Relaxed surfaces of Ra2Sn (Fm-3m)

Miller indices refer to the conventional cell with roughly a = 8.7 Å. A slab's termination, or an adsorbate's site, needn't be the most stable one. Unless it was free, the lattice is the bulk crystal's, which may come from another functional.

A (110) slab (10 Ra and 5 Sn atoms), relaxed in r2SCAN:
15
Lattice="6.1206 0 0 0 8.6558 0 0 0 28.1612" pbc="T T F"
Ra 3.06 2.051 7.973
Ra 3.06 6.605 7.973
Sn 0 0 8.131
Sn 3.06 4.328 10.928
Ra 0 2.17 11.044
Ra 0 6.486 11.044
Sn 0 0 14.081
Ra 3.06 2.163 14.081
Ra 3.06 6.493 14.081
Ra 0 2.17 17.117
Ra 0 6.486 17.117
Sn 3.06 4.328 17.233
Sn 0 0 20.03
Ra 3.06 2.051 20.188
Ra 3.06 6.605 20.188

A (110) slab (20 Ra and 10 Sn atoms), relaxed in r2SCAN:
30
Lattice="6.1206 0 0 0 17.3117 0 0 0 31.2215" pbc="T T F"
Ra 3.06 15.239 8.027
Sn 0 0.055 8.25
Ra 3.06 2.173 8.158
Ra 0 11.005 10.78
Ra 0 6.297 10.897
Sn 3.06 13.062 10.984
Sn 3.06 4.26 11.201
Ra 0 15.227 11.167
Ra 0 2.108 11.27
Sn 0 8.637 13.777
Ra 3.06 10.824 13.87
Ra 3.06 6.495 14.077
Ra 3.06 15.21 14.078
Sn 0 0.038 14.279
Ra 3.06 2.185 14.318
Ra 0 10.799 16.904
Sn 3.06 12.946 16.942
Ra 0 6.488 17.144
Ra 0 15.086 17.143
Ra 0 2.16 17.352
Sn 3.06 4.347 17.445
Sn 0 8.724 20.021
Ra 3.06 10.876 19.952
Ra 3.06 15.069 20.055
Sn 0 17.234 20.237
Ra 3.06 6.687 20.324
Ra 3.06 1.978 20.441
Sn 3.06 12.929 22.972
Ra 0 10.811 23.064
Ra 0 15.057 23.195

A (111) slab (6 Ra and 3 Sn atoms), relaxed in r2SCAN:
9
Lattice="6.1206 0 0 -3.0603 5.3006 0 0 0 28.4136" pbc="T T F"
Ra 3.06 1.767 7.907
Sn 0 0 9.182
Ra 0 3.534 10.471
Ra 0 0 12.952
Sn 0 3.534 14.207
Ra 3.06 1.767 15.462
Ra 0 3.534 17.943
Sn 3.06 1.767 19.232
Ra 0 0 20.507

A (331) slab (16 Ra and 8 Sn atoms), relaxed in r2SCAN:
24
Lattice="6.1206 0 0 3.0603 13.3395 0 0 0 30.8134" pbc="T T F"
Ra 3.061 2.34 7.982
Sn 6.121 0.25 8.62
Ra 6.121 11.579 8.908
Ra 6.121 6.916 9.859
Sn 3.061 4.948 10.503
Ra 6.121 2.847 11.096
Ra 3.061 11.978 11.935
Sn 6.121 9.83 12.258
Ra 3.06 7.75 12.845
Ra 3.061 3.488 13.949
Sn 6.121 1.364 14.513
Ra 6.121 12.618 14.96
Ra 6.121 8.444 15.853
Sn 3.06 6.359 16.3
Ra 6.12 4.235 16.865
Ra 3.06 13.312 17.968
Sn 6.12 11.232 18.555
Ra 3.06 9.085 18.878
Ra 3.06 4.875 19.717
Sn 6.12 2.774 20.31
Ra 3.06 0.807 20.954
Ra 6.12 9.483 21.906
Sn 3.06 7.473 22.193
Ra 6.12 5.383 22.831

A (211) slab (18 Ra and 9 Sn atoms), relaxed in r2SCAN with the first 9 atoms held:
27
Lattice="6.1206 0 0 0 14.9923 0 0 0 30.0549" pbc="T T F"
Ra 0 1.249 13.261
Sn 0 4.997 13.261
Ra 0 8.746 13.261
Sn 3.06 0 15.027
Ra 3.06 3.748 15.027
Ra 3.06 11.244 15.027
Ra 0 6.247 16.794
Sn 0 9.995 16.794
Ra 0 13.743 16.794
Ra 3.019 8.147 7.938
Ra 3.056 1.161 7.957
Sn 3.055 4.748 8.305
Ra 6.109 11.354 9.592
Ra 6.116 3.796 9.679
Sn 6.115 14.982 9.756
Sn 3.049 9.97 11.284
Ra 3.054 13.752 11.514
Ra 3.06 6.183 11.619
Ra 3.061 8.807 18.436
Ra 3.059 1.239 18.541
Sn 3.058 5.022 18.769
Sn 0.002 0.01 20.298
Ra 0.001 11.196 20.375
Ra 6.118 3.639 20.459
Sn 3.06 10.244 21.748
Ra 3.047 6.846 22.122
Ra 3.063 13.832 22.096
